Relaxed structures from a DFT study of a Ga dangling bond (backed by three N) near the interface of SiO2 on GaN(1-100)

They can include metastable forms and reference structures, such as a clean host or a free molecule. Learned potentials proposed many of the starting structures, and made any amorphous part.

A periodic cell (Ga160H7N160O140Si70, charge -1), relaxed in HSE06:
537
Lattice="12.7344 10.3688 0 -12.7344 10.3688 0 -0.7418 0.9081 25.2844" pbc="T T T"
N -1.839 4.703 0.423
N -1.839 15.073 0.419
Ga -1.828 2.729 0.601
N 4.574 4.837 0.633
Ga 1.393 8.048 0.609
N 10.853 9.891 0.65
N -11.271 10.036 0.607
N 1.463 10.04 0.607
Ga -1.828 13.098 0.599
N 4.575 15.208 0.636
Ga 1.393 18.414 0.611
Ga 1.405 2.795 0.694
N -5.019 4.611 0.703
N 1.396 4.747 0.675
Ga -1.801 7.936 0.66
Ga -4.995 8.019 0.703
Ga 7.737 8.019 0.701
N -1.883 9.891 0.653
Ga 1.405 13.166 0.697
N -5.021 14.98 0.701
N 1.397 15.118 0.677
Ga -1.802 18.305 0.659
Ga -8.182 8.058 0.812
Ga 4.55 8.056 0.807
N -8.112 10.013 0.834
N 4.621 10.012 0.831
Ga -8.141 13.248 0.81
Ga 4.594 13.25 0.811
N -5.037 9.989 0.909
N 7.697 9.989 0.908
Ga -5.002 13.067 0.946
Ga 7.732 13.066 0.947
Ga -0.214 0.239 1.503
Ga -0.25 5.425 1.478
Ga -0.214 10.609 1.505
Ga -3.396 15.732 1.548
Ga -0.251 15.794 1.477
N -0.223 2.188 1.577
Ga -3.395 5.363 1.55
Ga 2.968 5.481 1.6
N -3.391 7.312 1.63
N -0.183 7.378 1.591
N -0.224 12.559 1.578
Ga 2.969 15.849 1.602
N -3.392 17.681 1.628
N -0.185 17.747 1.591
Ga -6.563 5.426 1.658
Ga 6.17 5.426 1.655
N -6.574 7.37 1.69
N 2.919 7.422 1.674
N 6.159 7.369 1.687
Ga -3.387 10.582 1.727
Ga 9.347 10.582 1.725
Ga -9.748 10.651 1.698
Ga 2.987 10.652 1.697
N -3.33 12.527 1.726
N 9.405 12.526 1.727
N -9.752 12.601 1.688
N 2.983 12.603 1.689
N 2.92 17.791 1.676
Ga -6.587 10.637 1.842
Ga 6.146 10.637 1.84
N -6.621 12.576 1.836
N 6.114 12.576 1.836
Ga -0.223 2.823 3.42
N -3.384 4.774 3.419
N -0.228 4.786 3.351
N 2.972 4.81 3.436
Ga -0.201 8.007 3.429
N -0.206 9.972 3.376
Ga -0.224 13.192 3.421
N -3.386 15.143 3.417
N -0.23 15.155 3.351
N 2.972 15.179 3.437
Ga -0.202 18.375 3.428
N -0.206 20.34 3.376
Ga -3.362 2.821 3.524
Ga 2.968 2.854 3.508
Ga -9.792 8.024 3.507
Ga -6.574 7.998 3.529
Ga -3.382 7.97 3.471
Ga 2.942 8.024 3.506
Ga 6.158 7.999 3.527
Ga 9.351 7.97 3.469
N -3.383 9.929 3.525
N 9.353 9.928 3.523
N -9.768 9.981 3.502
N 2.966 9.982 3.5
Ga -3.362 13.19 3.524
Ga 2.968 13.222 3.51
N -6.581 15.17 3.494
N 6.154 15.17 3.495
N -6.585 9.948 3.612
N 6.149 9.949 3.609
Ga -6.584 13.221 3.611
Ga 6.15 13.22 3.612
Ga 1.353 5.428 4.345
Ga -1.789 15.786 4.349
Ga 1.352 15.795 4.344
N -1.772 2.179 4.41
N 1.357 2.204 4.379
Ga -4.964 5.42 4.394
Ga -1.787 5.418 4.35
Ga 4.548 5.442 4.405
N -8.194 7.386 4.424
N -4.97 7.365 4.421
N -1.776 7.368 4.388
N 1.357 7.379 4.413
N 4.54 7.387 4.423
N 7.764 7.365 4.419
Ga -11.381 10.616 4.375
Ga -1.771 10.591 4.384
Ga 1.354 10.617 4.377
Ga 10.963 10.59 4.383
N -1.773 12.549 4.41
N -4.959 12.555 4.447
N 1.357 12.574 4.38
N 7.777 12.556 4.446
Ga -4.966 15.79 4.393
Ga 4.548 15.809 4.405
N -1.777 17.737 4.387
N 1.356 17.747 4.412
Ga -8.194 10.614 4.462
Ga -4.963 10.595 4.457
Ga 4.539 10.615 4.462
Ga 7.771 10.595 4.453
N -8.196 12.569 4.458
N 4.538 12.571 4.458
Ga -1.793 2.827 6.239
Ga 1.363 2.833 6.221
N -4.969 4.783 6.231
N -1.795 4.783 6.198
N 1.365 4.788 6.191
N 4.559 4.792 6.238
Ga -1.775 8.007 6.237
N -11.367 9.97 6.211
N -1.783 9.961 6.218
N 1.369 9.972 6.21
N 10.952 9.959 6.22
Ga -1.792 13.195 6.24
Ga 1.364 13.2 6.224
N -4.973 15.151 6.23
N -1.798 15.152 6.197
N 1.364 15.158 6.191
N 4.56 15.162 6.238
Ga -1.78 18.373 6.235
Ga -8.187 8.013 6.269
Ga -4.973 8.006 6.262
Ga 1.372 8.016 6.254
Ga 4.546 8.016 6.271
Ga 7.757 8.008 6.26
N -8.188 9.964 6.273
N -4.974 9.958 6.275
N 4.545 9.966 6.271
N 7.763 9.959 6.269
Ga -8.181 13.207 6.276
Ga -4.966 13.197 6.273
Ga 4.552 13.206 6.279
Ga 7.767 13.197 6.274
Ga 1.37 18.382 6.252
Ga 2.952 5.43 7.141
N -9.784 12.558 7.143
N 2.95 12.562 7.147
Ga -0.217 15.789 7.149
Ga 2.951 15.795 7.141
N -0.214 2.187 7.153
Ga -3.374 5.417 7.155
Ga -0.215 5.425 7.15
N -6.585 7.373 7.163
N -3.366 7.369 7.155
N -0.198 7.375 7.202
N 2.953 7.38 7.197
N 6.15 7.373 7.162
Ga -9.787 10.603 7.162
Ga -6.582 10.602 7.162
Ga -3.368 10.6 7.159
Ga -0.205 10.601 7.161
Ga 2.947 10.605 7.173
Ga 6.152 10.604 7.161
Ga 9.363 10.6 7.157
N -6.572 12.559 7.16
N -3.377 12.558 7.18
N -0.215 12.559 7.154
N 6.164 12.564 7.16
N 9.359 12.558 7.179
Ga -6.569 15.793 7.154
Ga -3.378 15.786 7.155
Ga 6.166 15.79 7.153
N -3.369 17.738 7.153
N -0.2 17.743 7.199
N 2.952 17.749 7.196
Ga -0.207 20.969 7.158
Ga -0.223 2.829 8.981
N -3.376 4.779 8.993
N -0.219 4.784 8.988
N 2.955 4.78 8.966
Ga -6.59 8.008 9.005
Ga -3.357 8.011 8.989
Ga 6.139 8.016 9.007
N -9.779 9.962 8.986
N -6.588 9.958 8.98
N -3.38 9.967 8.986
N -0.206 9.963 8.979
N 2.955 9.963 8.989
N 6.152 9.962 8.967
N 9.356 9.966 8.983
Ga -9.774 13.196 8.968
Ga -6.568 13.202 8.992
Ga -3.388 13.196 9.023
Ga -0.218 13.194 8.988
Ga 2.96 13.194 8.979
Ga 6.161 13.2 8.998
Ga 9.342 13.196 9.022
N -3.383 15.148 8.993
N -6.563 15.152 8.988
N -0.223 15.156 8.986
N 2.954 15.158 8.968
N 6.173 15.157 8.987
Ga -3.366 18.38 8.988
N -0.205 20.327 8.986
Ga -0.171 8.019 9.063
Ga 2.957 8.021 9.062
Ga -0.181 18.377 9.056
Ga 2.956 18.385 9.056
N -1.799 2.193 9.936
N 1.369 2.167 9.857
Ga -4.963 5.398 9.932
Ga 1.373 5.448 9.909
Ga 4.557 5.43 9.874
N -4.967 7.353 9.854
N 7.764 7.353 9.857
Ga -11.356 10.571 9.933
Ga -8.183 10.583 9.904
Ga -4.994 10.616 9.872
Ga -1.781 10.6 9.91
Ga 4.547 10.58 9.93
Ga 7.733 10.615 9.873
Ga 10.945 10.601 9.906
N -8.168 12.543 9.861
N 1.369 12.541 9.863
N 4.566 12.549 9.864
N -4.993 12.572 9.947
N -1.801 12.564 9.939
N 7.743 12.575 9.947
Ga -4.968 15.77 9.935
Ga -1.806 15.773 9.949
Ga 1.369 15.813 9.909
Ga 4.559 15.798 9.876
N -1.782 17.73 9.946
Ga -1.8 5.409 9.951
N -8.184 7.385 9.972
N -1.778 7.362 9.95
N 4.552 7.37 9.966
Ga 1.387 10.569 9.969
N 1.403 7.383 10.07
N 1.4 17.763 10.071
Ga 1.376 2.862 11.634
Ga -4.96 8.028 11.64
Ga 7.768 8.035 11.643
N 1.362 4.818 11.715
N 4.564 4.784 11.673
N -8.204 9.948 11.72
N 1.339 9.909 11.748
N 4.58 9.93 11.701
N 10.953 9.947 11.718
N -5.018 9.972 11.667
N -1.803 9.952 11.721
N 7.739 9.976 11.668
Ga -8.18 13.203 11.661
Ga 1.394 13.214 11.652
Ga 4.532 13.187 11.677
N 1.354 15.204 11.713
N 4.568 15.17 11.672
Ga -1.793 2.842 11.774
N -4.94 4.77 11.787
N -1.824 4.789 11.801
Ga -8.161 8.012 11.84
Ga -1.769 8.008 11.774
Ga 4.581 8.035 11.833
N -11.349 9.922 11.754
Ga -5.02 13.195 11.81
Ga -1.788 13.209 11.78
Ga 7.708 13.193 11.813
N -4.949 15.135 11.793
N -1.834 15.16 11.798
Ga -1.778 18.368 11.769
Ga 1.416 8.029 12.017
Ga 1.413 18.369 12.011
N -9.784 12.583 12.512
N 2.949 12.643 12.541
N -0.163 2.136 12.608
N -6.484 7.328 12.6
N 6.256 7.318 12.608
N -3.415 7.415 12.642
Ga 6.118 10.535 12.65
Ga -3.412 10.574 12.59
Ga 9.327 10.575 12.589
N -3.399 12.509 12.637
N -0.168 12.516 12.619
N 9.341 12.51 12.635
Ga -6.591 15.74 12.648
Ga 6.149 15.737 12.637
Ga 2.984 15.76 12.647
N -3.412 17.783 12.642
Ga -0.209 5.366 12.749
Ga 2.988 5.401 12.655
Ga -6.602 10.534 12.658
Ga -0.194 10.537 12.685
Ga -9.774 10.603 12.709
N -6.643 12.497 12.719
N 6.095 12.507 12.723
Ga -0.214 15.733 12.739
Ga -0.202 20.904 12.685
Ga -3.39 5.436 12.803
Ga -3.395 15.804 12.806
N -0.247 7.313 12.914
N -0.243 17.69 12.901
N 3.106 7.343 13.083
Ga 2.958 10.465 13.13
N 3.1 17.736 13.097
H -3.371 12.783 13.619
H 9.368 12.783 13.617
Si 0.041 2.751 14.236
O -0.184 4.328 14.245
O 2.882 4.429 14.153
Si -6.367 7.955 14.243
Si 6.384 7.963 14.246
Si -3.526 8.169 14.247
O -6.645 9.524 14.18
O 6.153 9.536 14.182
O -3.591 9.761 14.183
O 9.188 9.762 14.185
H -9.851 10.27 14.191
Si 0.042 13.142 14.243
Si -9.84 13.216 14.154
Si 2.898 13.265 14.158
O -0.209 14.719 14.246
O -6.75 14.763 14.175
O 6.022 14.781 14.172
O 2.885 14.858 14.182
Si -3.513 18.538 14.248
O -0.298 9.617 14.268
Si -6.981 13.195 14.321
Si 5.76 13.215 14.322
O -0.23 19.978 14.262
Si -0.607 8.073 14.509
Si -0.586 18.44 14.504
O -3.276 5.04 14.586
O -3.285 15.405 14.589
O 1.508 2.283 14.774
O -8.463 12.705 14.81
O 1.509 12.717 14.801
O 4.278 12.776 14.839
O -7.53 7.07 14.933
O 5.204 7.101 14.937
Si 3.631 7.525 14.856
O -4.914 7.589 14.882
O 7.839 7.587 14.885
O -2.148 7.735 14.94
Si 3.63 17.847 14.875
O -2.126 18.106 14.931
O -1.082 1.925 15.051
O -1.076 12.317 15.069
O -6.07 12.52 15.437
O 6.677 12.538 15.435
O -9.038 8.911 15.679
O 3.7 8.947 15.679
O 2.844 6.49 15.819
O 0.143 7.399 15.762
O 2.84 16.835 15.85
O 0.161 17.766 15.759
Si -3.377 4.726 16.156
Si -3.385 15.094 16.16
O -4.837 4.163 16.521
O -4.841 14.511 16.513
Si -1.373 2.307 16.587
O -2.361 3.548 16.587
Si -1.361 12.696 16.603
O -2.354 13.936 16.609
Si -5.471 13.079 16.821
Si 7.26 13.1 16.822
O -4.488 11.864 17.149
O 8.234 11.882 17.166
O 0.022 2.735 17.262
O -3.11 5.883 17.253
Si -8.837 9.161 17.281
Si 3.902 9.182 17.28
O 0.03 13.124 17.287
O -3.148 16.26 17.255
Si 2.788 6.442 17.446
Si 0.096 7.603 17.376
O -1.953 11.434 17.415
O 10.768 11.418 17.402
Si 0.09 17.966 17.374
Si 2.777 16.794 17.475
O 0.404 9.175 17.59
O -9.941 10.292 17.642
O 0.391 19.541 17.59
O 2.801 10.309 17.66
O 1.25 6.604 17.921
O 1.238 16.971 17.937
O -9.107 7.713 17.969
O 3.631 7.726 17.956
O -7.454 9.632 18.007
O 5.286 9.646 18.012
O 3.419 5.118 18.124
O -6.444 13.328 18.068
O 6.286 13.361 18.067
O -1.246 7.302 18.202
Si -3.367 11.468 18.196
Si 9.361 11.472 18.198
O 3.401 15.474 18.16
O -1.262 17.664 18.182
Si -11.293 9.997 18.479
Si 1.447 10.001 18.487
Si -2.612 6.556 18.625
Si -2.628 16.927 18.622
Si 0.44 2.52 18.802
O -3.688 10.043 18.801
O 9.032 10.05 18.805
Si 0.431 12.887 18.828
O 1.655 3.48 19.095
O -3.792 7.531 19.135
O 0.817 11.348 19.069
O -11.909 11.351 19.055
O -3.797 17.909 19.143
O 1.637 13.847 19.162
Si 3.101 4.068 19.322
O -3.322 12.618 19.335
O 9.433 12.623 19.334
Si 3.101 14.407 19.348
O -8.576 13.233 19.403
O 4.146 13.19 19.379
Si -6.998 12.95 19.524
Si 5.731 12.957 19.515
Si -7.109 9.862 19.6
Si 5.631 9.881 19.601
O 1.848 9.023 19.685
O 1.841 19.396 19.681
O -0.764 2.949 19.768
Si -4.174 8.922 19.835
Si 8.554 8.93 19.842
O -6.718 11.405 19.845
O 6.052 11.42 19.835
O -0.785 13.311 19.78
O -2.302 5.625 19.94
O -2.31 15.995 19.934
O -5.787 9.012 20.039
O 6.941 9.016 20.052
Si -2.12 2.409 20.43
Si -2.145 12.777 20.436
O -8.417 9.563 20.529
O 4.315 9.614 20.529
O -6.326 13.796 20.738
O 6.372 13.822 20.733
O 3.096 4.743 20.78
Si -9.818 8.788 20.838
Si 2.927 8.817 20.845
O 3.156 15.057 20.815
O 3.353 7.286 20.948
O 3.301 17.612 20.918
O -1.853 11.299 20.979
O 10.908 11.298 20.969
O -4.565 5.335 21.165
O 5.475 5.816 21.226
O -3.309 9.111 21.209
O 9.426 9.124 21.211
O -4.572 15.719 21.162
O 5.489 16.228 21.238
Si -2.964 5.094 21.327
Si -2.973 15.469 21.323
O -2.627 3.515 21.484
Si 3.88 5.912 21.529
O -2.651 13.888 21.484
Si -6.04 15.163 21.544
Si 6.691 15.178 21.544
Si 3.889 16.275 21.533
O -0.675 9.006 21.78
Si -2.025 9.922 21.799
O -0.675 19.368 21.783
Si -2.017 20.296 21.796
O -10.673 9.164 22.146
O 2.061 9.188 22.147
O -2.386 5.771 22.716
O -2.389 16.145 22.711
Si 0.582 9.311 22.794
Si 0.584 19.668 22.795
O 3.485 5.794 23.107
O -12.418 10.883 23.125
O 0.309 10.893 23.127
O 3.491 16.175 23.11
O -6.027 15.051 23.167
O 6.701 15.056 23.168
O -2.215 10.419 23.318
O 10.524 10.432 23.312
O -4.524 11.048 23.836
O 8.211 11.047 23.836
O -7.307 11.075 23.898
O 5.427 11.079 23.896
O -10.105 11.264 23.857
O 2.627 11.272 23.857
O -4.461 6.604 23.957
O -4.463 16.976 23.956
Si -2.856 6.465 24.112
O -7.1 6.822 24.144
O 5.63 6.814 24.134
Si -2.858 16.837 24.11
O 0.555 8.448 24.153
O 0.555 18.808 24.157
Si -5.833 5.855 24.259
Si -2.99 11.403 24.296
Si 9.744 11.406 24.294
Si -11.637 11.661 24.272
Si 1.095 11.668 24.273
Si -5.833 16.223 24.256
O -2.646 2.599 24.374
O 0.79 2.853 24.376
Si 4.04 6.619 24.371
O -2.293 7.921 24.382
O -2.643 12.964 24.374
O 0.789 13.229 24.377
Si 4.043 16.995 24.377
O -2.296 18.294 24.38
O -9.251 8.103 24.53
O 3.481 8.097 24.526
H -5.692 8.735 24.472
H 7.037 8.733 24.471
Si -8.703 11.672 24.512
Si 4.03 11.676 24.51
Si -5.875 11.541 24.554
Si 6.86 11.542 24.552
O -8.659 13.264 24.554
O 4.077 13.268 24.554
O -5.786 13.112 24.668
O 6.951 13.114 24.666
H 0.686 5.991 24.995
H 0.687 16.36 24.996
